Relaxed structures from a DFT study of these cases:
- a single Mo adatom on TiN(111), with a full layer of NH in the places of the next N
- a 2-atom Mo cluster on TiN(111), with a full layer of NH in the places of the next N
- a 3-atom Mo cluster on TiN(111), with a full layer of NH in the places of the next N
- a 4-atom Mo cluster on TiN(111), with a full layer of NH in the places of the next N
- a 5-atom Mo cluster on TiN(111), with a full layer of NH in the places of the next N
- a 6-atom Mo cluster on TiN(111), with a full layer of NH in the places of the next N

They can include metastable forms and reference structures, such as a clean host or a free molecule. Learned potentials proposed many of the starting structures, and made any amorphous part.

A slab (H12Mo5N48O12Ti48), relaxed in r2SCAN+rVV10 with the first 48 atoms held:
125
Lattice="10.3475 0 0 -5.1737 8.9612 0 0 0 28.9" pbc="T T F"
O 1.725 0 2
O 6.898 0 2
O -0.862 1.494 2
O 4.311 1.494 2
O 1.725 2.987 2
O 6.898 2.987 2
O -0.862 4.481 2
O 4.311 4.481 2
O -3.449 5.974 2
O 1.725 5.974 2
O -0.862 7.468 2
O 4.311 7.468 2
Ti 3.449 0 2.95
Ti 8.623 0 2.95
Ti 0.862 1.494 2.95
Ti 6.036 1.494 2.95
Ti -1.725 2.987 2.95
Ti 3.449 2.987 2.95
Ti 0.862 4.481 2.95
Ti 6.036 4.481 2.95
Ti -1.725 5.974 2.95
Ti 3.449 5.974 2.95
Ti -4.312 7.468 2.95
Ti 0.862 7.468 2.95
N 0 0 4.17
N 5.174 0 4.17
N 2.587 1.494 4.17
N 7.761 1.494 4.17
N 0 2.987 4.17
N 5.174 2.987 4.17
N -2.587 4.481 4.17
N 2.587 4.481 4.17
N 0 5.974 4.17
N 5.174 5.974 4.17
N -2.587 7.468 4.17
N 2.587 7.468 4.17
Ti 1.725 0 5.389
Ti 6.898 0 5.389
Ti -0.862 1.494 5.389
Ti 4.311 1.494 5.389
Ti 1.725 2.987 5.389
Ti 6.898 2.987 5.389
Ti -0.862 4.481 5.389
Ti 4.311 4.481 5.389
Ti -3.449 5.974 5.389
Ti 1.725 5.974 5.389
Ti -0.862 7.468 5.389
Ti 4.311 7.468 5.389
N 3.448 0.001 6.606
N 8.62 0.001 6.604
N 0.85 1.514 6.615
N 6.032 1.481 6.612
N 3.449 2.991 6.605
N 8.616 2.99 6.617
N 0.863 4.488 6.617
N 6.043 4.471 6.613
N -1.722 5.97 6.625
N 3.461 5.971 6.612
N -4.312 7.47 6.606
N 0.867 7.457 6.614
Ti -0.005 0.01 7.804
Ti 2.582 1.501 7.802
Ti 7.76 1.49 7.825
Ti 5.17 2.976 7.826
Ti 2.59 4.479 7.828
Ti 5.207 5.962 7.846
Ti -2.595 7.484 7.826
Ti 2.601 7.465 7.827
Ti -0.006 8.926 7.849
Ti -0.028 3.037 7.879
Ti 7.756 4.471 7.866
Ti 0.014 5.974 7.868
N 1.709 0.029 9.029
N 4.297 1.478 9.029
N 4.336 4.464 9.045
N 4.334 7.471 9.03
N 1.727 8.932 9.045
N 9.47 1.518 9.051
N 1.711 3.013 9.052
N 6.886 2.962 9.063
N -0.878 4.506 9.087
N 1.752 5.972 9.064
N 6.896 5.968 9.054
N -0.856 7.465 9.057
Ti -1.764 6.032 10.148
Ti 3.444 0.036 10.229
Ti 6.03 1.445 10.232
Ti 0.852 1.514 10.249
Ti 3.493 5.955 10.231
Ti 6.007 7.494 10.228
Ti 3.444 2.976 10.263
Ti 8.578 2.965 10.313
Ti 6.034 4.409 10.318
Ti 0.9 4.514 10.318
Ti 0.927 7.435 10.317
Ti 3.461 8.959 10.264
N 0.004 0.023 11.345
N 7.744 1.41 11.349
N 2.565 1.503 11.346
N 5.119 2.901 11.344
N 2.667 4.454 11.349
N 2.692 7.473 11.345
N -0.03 3.036 11.474
N 5.248 5.965 11.487
N -2.682 7.635 11.504
N -0.026 8.901 11.484
N 7.461 4.015 11.829
N 0.554 6.005 11.831
H -3.097 8.347 12.145
H 5.361 0.511 12.308
H 0.249 2.56 12.335
H 4.65 6.07 12.314
H 7.791 1.377 12.364
H 2.632 1.512 12.362
H 5.075 2.938 12.359
H 7.108 3.279 12.44
H 2.673 4.395 12.364
H 1.365 5.944 12.444
H 2.675 7.531 12.36
H 5.136 8.936 12.361
Mo -1.027 4.766 12.49
Mo -3.241 5.966 12.609
Mo -0.96 7.298 12.614
Mo -2.402 7.294 14.642
Mo -1.373 5.385 14.713

A slab (H12Mo5N48O12Ti48, net moment 0.6 μB), relaxed in r2SCAN+rVV10 with the first 48 atoms held:
125
Lattice="10.3475 0 0 -5.1737 8.9612 0 0 0 28.9" pbc="T T F"
O 1.725 0 2
O 6.898 0 2
O -0.862 1.494 2
O 4.311 1.494 2
O 1.725 2.987 2
O 6.898 2.987 2
O -0.862 4.481 2
O 4.311 4.481 2
O -3.449 5.974 2
O 1.725 5.974 2
O -0.862 7.468 2
O 4.311 7.468 2
Ti 3.449 0 2.95
Ti 8.623 0 2.95
Ti 0.862 1.494 2.95
Ti 6.036 1.494 2.95
Ti -1.725 2.987 2.95
Ti 3.449 2.987 2.95
Ti 0.862 4.481 2.95
Ti 6.036 4.481 2.95
Ti -1.725 5.974 2.95
Ti 3.449 5.974 2.95
Ti -4.312 7.468 2.95
Ti 0.862 7.468 2.95
N 0 0 4.17
N 5.174 0 4.17
N 2.587 1.494 4.17
N 7.761 1.494 4.17
N 0 2.987 4.17
N 5.174 2.987 4.17
N -2.587 4.481 4.17
N 2.587 4.481 4.17
N 0 5.974 4.17
N 5.174 5.974 4.17
N -2.587 7.468 4.17
N 2.587 7.468 4.17
Ti 1.725 0 5.389
Ti 6.898 0 5.389
Ti -0.862 1.494 5.389
Ti 4.311 1.494 5.389
Ti 1.725 2.987 5.389
Ti 6.898 2.987 5.389
Ti -0.862 4.481 5.389
Ti 4.311 4.481 5.389
Ti -3.449 5.974 5.389
Ti 1.725 5.974 5.389
Ti -0.862 7.468 5.389
Ti 4.311 7.468 5.389
N 3.449 0.004 6.609
N 8.617 0.004 6.611
N 0.865 1.491 6.609
N 6.041 1.49 6.612
N 3.459 2.984 6.617
N 8.619 2.981 6.618
N 0.866 4.476 6.61
N 6.032 4.481 6.608
N -1.729 5.974 6.608
N 3.45 5.975 6.607
N 0.861 7.464 6.613
N 6.028 7.476 6.614
Ti 5.168 0 7.826
Ti 10.325 0.019 7.85
Ti 2.578 1.485 7.833
Ti 0.015 2.981 7.829
Ti 5.202 2.976 7.85
Ti 2.599 4.491 7.822
Ti 7.747 4.486 7.824
Ti -0.001 5.968 7.821
Ti 5.167 5.972 7.823
Ti -2.584 7.479 7.81
Ti 2.594 7.466 7.821
Ti 7.746 1.472 7.858
N 1.717 0.016 9.049
N 9.484 1.492 9.04
N 1.755 2.988 9.042
N 6.895 2.981 9.049
N -0.846 4.497 9.029
N 1.723 5.95 9.047
N 6.88 6.001 9.037
N -0.885 7.455 9.044
N 4.333 1.479 9.061
N 4.338 4.482 9.053
N 4.289 7.482 9.061
N 1.712 8.943 9.067
Ti -1.709 3.041 10.133
Ti 3.472 2.979 10.241
Ti 0.852 7.455 10.219
Ti 6.022 7.488 10.244
Ti 3.442 0.001 10.299
Ti 0.885 1.531 10.288
Ti 6.05 1.463 10.333
Ti 0.89 4.428 10.308
Ti 6.046 4.519 10.284
Ti -1.774 5.984 10.272
Ti 3.451 5.968 10.296
Ti 3.41 8.953 10.312
N 2.606 1.5 11.356
N 0.062 3.025 11.393
N -2.584 4.535 11.377
N 2.629 4.467 11.36
N 5.173 5.995 11.353
N 2.553 7.393 11.351
N -2.618 7.485 11.353
N -0.048 8.895 11.359
N 10.294 0.052 11.504
N 5.231 2.982 11.498
N -0.048 5.92 11.465
N 7.505 1.05 11.843
H 4.612 3.082 12.305
H 0.241 6.505 12.254
H -4.834 8.505 12.298
H 2.542 1.523 12.37
H 2.567 4.447 12.374
H 5.254 5.931 12.364
H -2.562 7.357 12.363
H 2.61 7.371 12.366
H -0.09 8.921 12.375
H 7.127 0.34 12.476
Mo -0.987 1.761 12.528
Mo 7.145 3.002 12.582
Mo -1.035 4.424 12.698
H 6.595 4.389 13.813
H -0.051 1.686 14.199
Mo 8.643 2.533 14.732
Mo -2.13 4.742 14.652

A slab (H12Mo5N48O12Ti48, net moment 0.4 μB), relaxed in RPBE with the first 48 atoms held:
125
Lattice="10.3475 0 0 -5.1737 8.9612 0 0 0 28.9" pbc="T T F"
O 1.725 0 2
O 6.898 0 2
O -0.862 1.494 2
O 4.311 1.494 2
O 1.725 2.987 2
O 6.898 2.987 2
O -0.862 4.481 2
O 4.311 4.481 2
O -3.449 5.974 2
O 1.725 5.974 2
O -0.862 7.468 2
O 4.311 7.468 2
Ti 3.449 0 2.95
Ti 8.623 0 2.95
Ti 0.862 1.494 2.95
Ti 6.036 1.494 2.95
Ti -1.725 2.987 2.95
Ti 3.449 2.987 2.95
Ti 0.862 4.481 2.95
Ti 6.036 4.481 2.95
Ti -1.725 5.974 2.95
Ti 3.449 5.974 2.95
Ti -4.312 7.468 2.95
Ti 0.862 7.468 2.95
N 0 0 4.17
N 5.174 0 4.17
N 2.587 1.494 4.17
N 7.761 1.494 4.17
N 0 2.987 4.17
N 5.174 2.987 4.17
N -2.587 4.481 4.17
N 2.587 4.481 4.17
N 0 5.974 4.17
N 5.174 5.974 4.17
N -2.587 7.468 4.17
N 2.587 7.468 4.17
Ti 1.725 0 5.389
Ti 6.898 0 5.389
Ti -0.862 1.494 5.389
Ti 4.311 1.494 5.389
Ti 1.725 2.987 5.389
Ti 6.898 2.987 5.389
Ti -0.862 4.481 5.389
Ti 4.311 4.481 5.389
Ti -3.449 5.974 5.389
Ti 1.725 5.974 5.389
Ti -0.862 7.468 5.389
Ti 4.311 7.468 5.389
N 8.624 0.002 6.646
N 0.862 1.5 6.641
N 6.027 1.491 6.641
N -1.731 2.997 6.638
N 3.443 2.985 6.638
N 0.86 4.483 6.645
N 6.033 4.484 6.647
N -4.301 7.468 6.649
N 0.863 7.464 6.646
N -1.72 5.979 6.652
N 3.453 5.97 6.65
N -1.719 8.958 6.651
Ti 0.019 0.004 7.872
Ti 2.585 1.489 7.879
Ti 7.74 1.517 7.881
Ti -0.021 2.987 7.892
Ti 5.148 2.989 7.881
Ti -2.589 4.506 7.894
Ti 2.578 4.467 7.897
Ti 0.003 5.973 7.911
Ti 5.189 5.992 7.915
Ti -2.574 7.467 7.927
Ti 2.59 7.464 7.895
Ti 0.016 8.947 7.915
N -0.851 1.513 9.09
N 4.31 1.474 9.124
N 1.724 2.981 9.119
N 6.903 2.989 9.097
N -0.855 4.5 9.132
N 4.315 4.48 9.111
N 1.712 5.992 9.14
N 4.331 7.469 9.127
N 1.705 8.948 9.122
N -3.456 6.006 9.178
N -0.852 7.46 9.152
N -3.46 8.939 9.156
Ti 8.613 0.087 10.195
Ti 3.429 0.013 10.325
Ti 0.916 1.532 10.326
Ti -1.699 3.013 10.341
Ti 6.073 4.41 10.277
Ti 3.414 5.925 10.304
Ti 6.064 1.503 10.373
Ti 3.47 2.97 10.362
Ti 0.89 4.471 10.371
Ti -1.748 5.973 10.374
Ti 0.813 7.465 10.397
Ti 6.018 7.491 10.445
N 2.604 1.495 11.489
N 7.781 1.519 11.451
N 0.003 2.968 11.491
N 5.182 2.98 11.494
N 2.602 4.459 11.517
N 7.746 4.481 11.536
N 2.666 7.507 11.544
N 5.268 0.027 11.649
N 10.208 0.017 11.723
N 5.01 5.791 11.724
N -2.547 7.475 11.689
N 0.059 5.908 11.751
H 3.503 8.122 11.871
H 4.925 4.763 11.977
H -0.292 0.981 12.079
H -0.727 5.344 12.141
H 4.633 0.368 12.381
H -1.963 7.966 12.383
H 2.52 1.51 12.508
H 7.901 1.595 12.467
H 5.225 2.885 12.513
H 0.05 3.068 12.508
H 2.509 4.206 12.519
H 7.708 4.17 12.514
Mo 6.453 6.511 12.942
Mo 3.417 6.394 13.144
Mo 1.556 8.215 13.233
Mo 0.809 6.322 13.717
Mo 5.06 8.082 13.675

A slab (H12Mo5N48O12Ti48, net moment 0.6 μB), relaxed in PBEsol with the first 48 atoms held:
125
Lattice="10.3475 0 0 -5.1737 8.9612 0 0 0 28.9" pbc="T T F"
O 1.725 0 2
O 6.898 0 2
O -0.862 1.494 2
O 4.311 1.494 2
O 1.725 2.987 2
O 6.898 2.987 2
O -0.862 4.481 2
O 4.311 4.481 2
O -3.449 5.974 2
O 1.725 5.974 2
O -0.862 7.468 2
O 4.311 7.468 2
Ti 3.449 0 2.95
Ti 8.623 0 2.95
Ti 0.862 1.494 2.95
Ti 6.036 1.494 2.95
Ti -1.725 2.987 2.95
Ti 3.449 2.987 2.95
Ti 0.862 4.481 2.95
Ti 6.036 4.481 2.95
Ti -1.725 5.974 2.95
Ti 3.449 5.974 2.95
Ti -4.312 7.468 2.95
Ti 0.862 7.468 2.95
N 0 0 4.17
N 5.174 0 4.17
N 2.587 1.494 4.17
N 7.761 1.494 4.17
N 0 2.987 4.17
N 5.174 2.987 4.17
N -2.587 4.481 4.17
N 2.587 4.481 4.17
N 0 5.974 4.17
N 5.174 5.974 4.17
N -2.587 7.468 4.17
N 2.587 7.468 4.17
Ti 1.725 0 5.389
Ti 6.898 0 5.389
Ti -0.862 1.494 5.389
Ti 4.311 1.494 5.389
Ti 1.725 2.987 5.389
Ti 6.898 2.987 5.389
Ti -0.862 4.481 5.389
Ti 4.311 4.481 5.389
Ti -3.449 5.974 5.389
Ti 1.725 5.974 5.389
Ti -0.862 7.468 5.389
Ti 4.311 7.468 5.389
N 8.622 0.003 6.599
N 0.861 1.502 6.597
N 6.027 1.489 6.598
N 3.445 2.981 6.596
N 8.615 2.998 6.598
N 0.858 4.481 6.6
N 6.033 4.484 6.604
N -1.723 5.976 6.608
N 3.455 5.968 6.608
N -4.303 7.467 6.607
N 0.863 7.462 6.602
N -1.72 8.957 6.606
Ti 0.014 0.006 7.796
Ti 2.581 1.483 7.814
Ti 7.74 1.516 7.813
Ti -0.02 2.991 7.823
Ti 5.156 2.987 7.81
Ti -2.596 4.504 7.832
Ti 2.574 4.458 7.814
Ti -0.003 5.969 7.834
Ti 5.193 5.986 7.843
Ti -2.572 7.462 7.846
Ti 2.599 7.463 7.823
Ti 0.016 8.946 7.837
N -0.854 1.524 8.991
N 4.313 1.472 9.019
N 1.722 2.98 9.016
N 6.895 2.991 9.006
N -0.86 4.5 9.035
N 4.314 4.465 9
N 1.707 5.981 9.024
N -0.844 7.455 9.044
N 4.332 7.467 9.027
N 1.702 8.945 9.018
N -3.452 8.95 9.044
N -3.458 6.007 9.076
Ti 8.604 0.098 10.062
Ti 3.444 0.005 10.197
Ti 0.904 1.54 10.196
Ti 6.059 1.504 10.237
Ti -1.718 3.021 10.215
Ti 3.455 2.954 10.226
Ti 6.05 4.421 10.172
Ti 0.884 4.458 10.234
Ti 3.411 5.897 10.156
Ti -1.736 5.979 10.241
Ti -4.322 7.545 10.248
Ti 0.833 7.453 10.253
N 2.6 1.487 11.331
N 7.774 1.504 11.317
N 5.168 2.949 11.344
N -0.009 2.969 11.344
N 2.712 7.498 11.324
N 2.581 4.452 11.352
N 7.73 4.511 11.439
N 5.254 0.018 11.464
N 10.217 0.029 11.53
N -2.54 7.493 11.5
N 4.939 5.617 11.598
N 0.059 5.92 11.568
H 3.598 8.08 11.693
H -0.3 0.979 11.944
H 4.806 4.587 11.883
H -0.711 5.354 12.004
H 4.603 0.288 12.222
H 7.943 1.598 12.332
H -2.068 7.972 12.297
H 2.517 1.504 12.354
H 5.234 2.799 12.358
H 0.058 3.08 12.363
H 7.785 4.102 12.386
H 2.484 4.252 12.374
Mo 6.503 6.351 12.537
Mo 3.446 6.392 12.892
Mo 1.594 8.28 12.912
Mo 5.137 7.995 13.346
Mo 0.865 6.402 13.454

A slab (H12Mo5N48O12Ti48), relaxed in RPBE with the first 48 atoms held:
125
Lattice="10.3475 0 0 -5.1737 8.9612 0 0 0 28.9" pbc="T T F"
O 1.725 0 2
O 6.898 0 2
O -0.862 1.494 2
O 4.311 1.494 2
O 1.725 2.987 2
O 6.898 2.987 2
O -0.862 4.481 2
O 4.311 4.481 2
O -3.449 5.974 2
O 1.725 5.974 2
O -0.862 7.468 2
O 4.311 7.468 2
Ti 3.449 0 2.95
Ti 8.623 0 2.95
Ti 0.862 1.494 2.95
Ti 6.036 1.494 2.95
Ti -1.725 2.987 2.95
Ti 3.449 2.987 2.95
Ti 0.862 4.481 2.95
Ti 6.036 4.481 2.95
Ti -1.725 5.974 2.95
Ti 3.449 5.974 2.95
Ti -4.312 7.468 2.95
Ti 0.862 7.468 2.95
N 0 0 4.17
N 5.174 0 4.17
N 2.587 1.494 4.17
N 7.761 1.494 4.17
N 0 2.987 4.17
N 5.174 2.987 4.17
N -2.587 4.481 4.17
N 2.587 4.481 4.17
N 0 5.974 4.17
N 5.174 5.974 4.17
N -2.587 7.468 4.17
N 2.587 7.468 4.17
Ti 1.725 0 5.389
Ti 6.898 0 5.389
Ti -0.862 1.494 5.389
Ti 4.311 1.494 5.389
Ti 1.725 2.987 5.389
Ti 6.898 2.987 5.389
Ti -0.862 4.481 5.389
Ti 4.311 4.481 5.389
Ti -3.449 5.974 5.389
Ti 1.725 5.974 5.389
Ti -0.862 7.468 5.389
Ti 4.311 7.468 5.389
N 3.448 0.001 6.638
N 8.619 0.002 6.637
N 0.85 1.514 6.648
N 6.033 1.482 6.645
N 3.449 2.991 6.638
N 8.616 2.99 6.649
N 0.863 4.489 6.65
N 6.043 4.471 6.645
N 3.461 5.971 6.645
N -4.311 7.47 6.638
N 0.867 7.457 6.646
N -1.722 5.97 6.657
Ti -0.004 0.008 7.857
Ti 2.582 1.5 7.856
Ti 7.761 1.492 7.882
Ti -0.03 3.039 7.936
Ti 5.17 2.976 7.883
Ti 2.588 4.479 7.883
Ti 7.753 4.469 7.921
Ti 0.016 5.976 7.922
Ti 5.209 5.961 7.903
Ti -2.596 7.484 7.881
Ti 2.601 7.465 7.884
Ti -0.007 8.924 7.904
N 1.71 0.026 9.106
N -0.879 1.524 9.126
N 4.296 1.474 9.101
N 1.707 3.018 9.127
N 6.887 2.965 9.143
N 4.34 4.465 9.119
N 1.75 5.973 9.144
N 6.9 5.967 9.128
N -0.857 7.462 9.131
N 4.337 7.471 9.102
N 1.724 8.928 9.119
N -0.879 4.508 9.159
Ti -1.759 6.027 10.237
Ti 3.446 0.033 10.327
Ti 6.031 1.446 10.316
Ti 0.852 1.513 10.336
Ti 3.443 2.976 10.345
Ti 3.492 5.955 10.315
Ti 6.009 7.489 10.326
Ti 3.462 8.96 10.344
Ti 8.572 2.974 10.425
Ti 6.04 4.408 10.431
Ti 0.896 4.522 10.43
Ti 0.924 7.428 10.432
N 0.002 0.025 11.459
N 7.745 1.405 11.464
N 2.564 1.505 11.46
N 5.112 2.896 11.46
N 2.671 4.451 11.464
N 2.699 7.476 11.46
N -0.03 3.036 11.608
N 5.248 5.967 11.626
N -0.028 8.9 11.623
N -2.684 7.638 11.655
N 7.443 3.997 12.008
N 0.578 6.011 12.01
H -3.105 8.362 12.283
H 5.363 0.53 12.437
H 4.627 6.076 12.44
H 7.782 1.355 12.483
H 2.63 1.522 12.481
H 0.258 2.545 12.463
H 5.06 2.918 12.48
H 2.697 4.394 12.484
H 2.702 7.532 12.48
H 5.127 8.94 12.48
H 7.088 3.253 12.616
Mo -1.024 4.759 12.63
H 1.397 5.946 12.621
Mo -3.25 5.963 12.767
Mo -0.954 7.301 12.774
Mo -2.418 7.299 14.836
Mo -1.377 5.377 14.901

A slab (H12Mo5N48O12Ti48), relaxed in PBEsol with the first 48 atoms held:
125
Lattice="10.3475 0 0 -5.1737 8.9612 0 0 0 28.9" pbc="T T F"
O 1.725 0 2
O 6.898 0 2
O -0.862 1.494 2
O 4.311 1.494 2
O 1.725 2.987 2
O 6.898 2.987 2
O -0.862 4.481 2
O 4.311 4.481 2
O -3.449 5.974 2
O 1.725 5.974 2
O -0.862 7.468 2
O 4.311 7.468 2
Ti 3.449 0 2.95
Ti 8.623 0 2.95
Ti 0.862 1.494 2.95
Ti 6.036 1.494 2.95
Ti -1.725 2.987 2.95
Ti 3.449 2.987 2.95
Ti 0.862 4.481 2.95
Ti 6.036 4.481 2.95
Ti -1.725 5.974 2.95
Ti 3.449 5.974 2.95
Ti -4.312 7.468 2.95
Ti 0.862 7.468 2.95
N 0 0 4.17
N 5.174 0 4.17
N 2.587 1.494 4.17
N 7.761 1.494 4.17
N 0 2.987 4.17
N 5.174 2.987 4.17
N -2.587 4.481 4.17
N 2.587 4.481 4.17
N 0 5.974 4.17
N 5.174 5.974 4.17
N -2.587 7.468 4.17
N 2.587 7.468 4.17
Ti 1.725 0 5.389
Ti 6.898 0 5.389
Ti -0.862 1.494 5.389
Ti 4.311 1.494 5.389
Ti 1.725 2.987 5.389
Ti 6.898 2.987 5.389
Ti -0.862 4.481 5.389
Ti 4.311 4.481 5.389
Ti -3.449 5.974 5.389
Ti 1.725 5.974 5.389
Ti -0.862 7.468 5.389
Ti 4.311 7.468 5.389
N 3.449 0.003 6.593
N 8.62 0.002 6.593
N 0.851 1.513 6.603
N 6.034 1.482 6.599
N 3.449 2.991 6.593
N 8.617 2.989 6.604
N 0.864 4.487 6.604
N 6.043 4.47 6.601
N -1.722 5.97 6.61
N 3.46 5.971 6.599
N -4.313 7.47 6.593
N 0.868 7.457 6.601
Ti -0.006 0.011 7.788
Ti 2.581 1.504 7.787
Ti 7.758 1.487 7.809
Ti 5.17 2.973 7.807
Ti 2.594 4.479 7.809
Ti 7.755 4.468 7.841
Ti 0.014 5.973 7.841
Ti 5.205 5.962 7.827
Ti -2.598 7.486 7.798
Ti 2.602 7.464 7.807
Ti -0.005 8.928 7.827
Ti -0.028 3.035 7.858
N 1.707 0.03 8.996
N -0.877 1.518 9.024
N 4.298 1.477 8.999
N 1.711 3.013 9.024
N 6.885 2.961 9.032
N 4.335 4.462 9.016
N 1.754 5.973 9.032
N 6.897 5.967 9.018
N -0.855 7.465 9.018
N 4.332 7.47 8.999
N 1.729 8.931 9.016
N -0.878 4.508 9.054
Ti -1.761 6.038 10.093
Ti 3.44 0.035 10.182
Ti 6.029 1.444 10.194
Ti 0.853 1.51 10.211
Ti 3.444 2.972 10.217
Ti 3.496 5.955 10.194
Ti 6.01 7.494 10.182
Ti 3.465 8.958 10.217
Ti 8.577 2.961 10.269
Ti 6.027 4.404 10.268
Ti 0.907 4.509 10.271
Ti 0.933 7.437 10.269
N 0.01 0.016 11.308
N 7.747 1.415 11.31
N 2.568 1.494 11.309
N 5.121 2.9 11.308
N 2.662 4.453 11.311
N 2.689 7.47 11.308
N -0.032 3.042 11.44
N -2.673 7.617 11.447
N 5.241 5.962 11.451
N -0.023 8.897 11.451
N 7.456 4.017 11.785
N 0.556 6.007 11.788
H -3.087 8.337 12.112
H 5.34 0.542 12.271
H 7.802 1.378 12.334
H 2.646 1.486 12.333
H 0.263 2.534 12.289
H 5.076 2.961 12.331
H 2.666 4.388 12.334
H 4.625 6.101 12.272
H 2.658 7.539 12.331
H 5.151 8.907 12.333
H 7.096 3.258 12.384
Mo -1.024 4.763 12.401
H 1.391 5.94 12.389
Mo -3.263 5.965 12.526
Mo -0.947 7.303 12.527
Mo -2.475 7.276 14.518
Mo -1.39 5.395 14.612

A slab (H12Mo6N48O12Ti48, net moment 0.8 μB), relaxed in r2SCAN+rVV10 with the first 48 atoms held:
126
Lattice="10.3475 0 0 -5.1737 8.9612 0 0 0 28.9" pbc="T T F"
O 1.725 0 2
O 6.898 0 2
O -0.862 1.494 2
O 4.311 1.494 2
O 1.725 2.987 2
O 6.898 2.987 2
O -0.862 4.481 2
O 4.311 4.481 2
O -3.449 5.974 2
O 1.725 5.974 2
O -0.862 7.468 2
O 4.311 7.468 2
Ti 3.449 0 2.95
Ti 8.623 0 2.95
Ti 0.862 1.494 2.95
Ti 6.036 1.494 2.95
Ti -1.725 2.987 2.95
Ti 3.449 2.987 2.95
Ti 0.862 4.481 2.95
Ti 6.036 4.481 2.95
Ti -1.725 5.974 2.95
Ti 3.449 5.974 2.95
Ti -4.312 7.468 2.95
Ti 0.862 7.468 2.95
N 0 0 4.17
N 5.174 0 4.17
N 2.587 1.494 4.17
N 7.761 1.494 4.17
N 0 2.987 4.17
N 5.174 2.987 4.17
N -2.587 4.481 4.17
N 2.587 4.481 4.17
N 0 5.974 4.17
N 5.174 5.974 4.17
N -2.587 7.468 4.17
N 2.587 7.468 4.17
Ti 1.725 0 5.389
Ti 6.898 0 5.389
Ti -0.862 1.494 5.389
Ti 4.311 1.494 5.389
Ti 1.725 2.987 5.389
Ti 6.898 2.987 5.389
Ti -0.862 4.481 5.389
Ti 4.311 4.481 5.389
Ti -3.449 5.974 5.389
Ti 1.725 5.974 5.389
Ti -0.862 7.468 5.389
Ti 4.311 7.468 5.389
N 3.445 0.001 6.604
N 0.862 1.494 6.613
N 6.034 1.494 6.612
N -1.721 2.989 6.608
N 3.447 2.991 6.616
N 0.873 4.475 6.617
N 6.037 4.485 6.616
N -1.72 5.973 6.608
N 3.447 5.971 6.622
N 0.866 7.465 6.611
N 6.03 7.469 6.611
N 3.445 8.959 6.612
Ti 10.335 -0.001 7.835
Ti 2.589 1.49 7.843
Ti 7.762 1.508 7.834
Ti -0.006 2.983 7.841
Ti 5.171 2.995 7.84
Ti -2.574 4.479 7.831
Ti 0.013 5.964 7.833
Ti -2.586 7.462 7.823
Ti -0.015 8.956 7.818
Ti 2.597 4.477 7.876
Ti 5.168 5.979 7.865
Ti 2.589 7.47 7.865
N 1.721 0.014 9.036
N -0.864 1.504 9.047
N 4.305 1.488 9.041
N 6.9 2.983 9.043
N 6.893 5.976 9.034
N -0.878 7.46 9.032
N 1.738 8.951 9.041
N 1.744 2.989 9.068
N -0.871 4.479 9.053
N 4.309 4.496 9.1
N 1.749 5.97 9.08
N 4.298 7.46 9.076
Ti 6.034 1.408 10.196
Ti 0.867 1.56 10.237
Ti 0.808 4.507 10.239
Ti 6.033 4.452 10.213
Ti -1.751 6.013 10.231
Ti 0.798 7.415 10.239
Ti -4.314 7.527 10.211
Ti 3.436 0 10.271
Ti 8.685 0.038 10.267
Ti 3.493 2.95 10.307
Ti 8.614 2.963 10.27
Ti 3.454 6.007 10.339
N -2.598 7.476 11.345
N -0.011 8.939 11.343
N 2.57 1.478 11.381
N 7.729 1.48 11.361
N -0.003 3.001 11.378
N -0.052 5.96 11.365
N 5.287 5.998 11.391
N 5.223 2.947 11.461
N 2.59 4.422 11.548
N 2.489 7.542 11.475
N 7.714 4.43 11.614
N 5.164 8.921 11.562
H 6.306 6.015 11.653
H 2.071 8.467 11.719
H 6.179 2.641 11.773
H 0.822 0.406 11.996
H 1.827 3.842 11.959
H -1.717 4.725 11.996
H 5.099 0.004 12.359
H 2.652 1.489 12.398
H 7.837 1.523 12.377
H -0.107 2.916 12.389
H 0.021 6.042 12.379
H -2.588 7.485 12.365
Mo 5.105 3.329 13.516
Mo 3.185 4.843 13.494
Mo 5.215 6.039 13.485
Mo 2.834 7.321 13.508
Mo 4.68 8.401 13.61
Mo 6.993 4.396 13.663
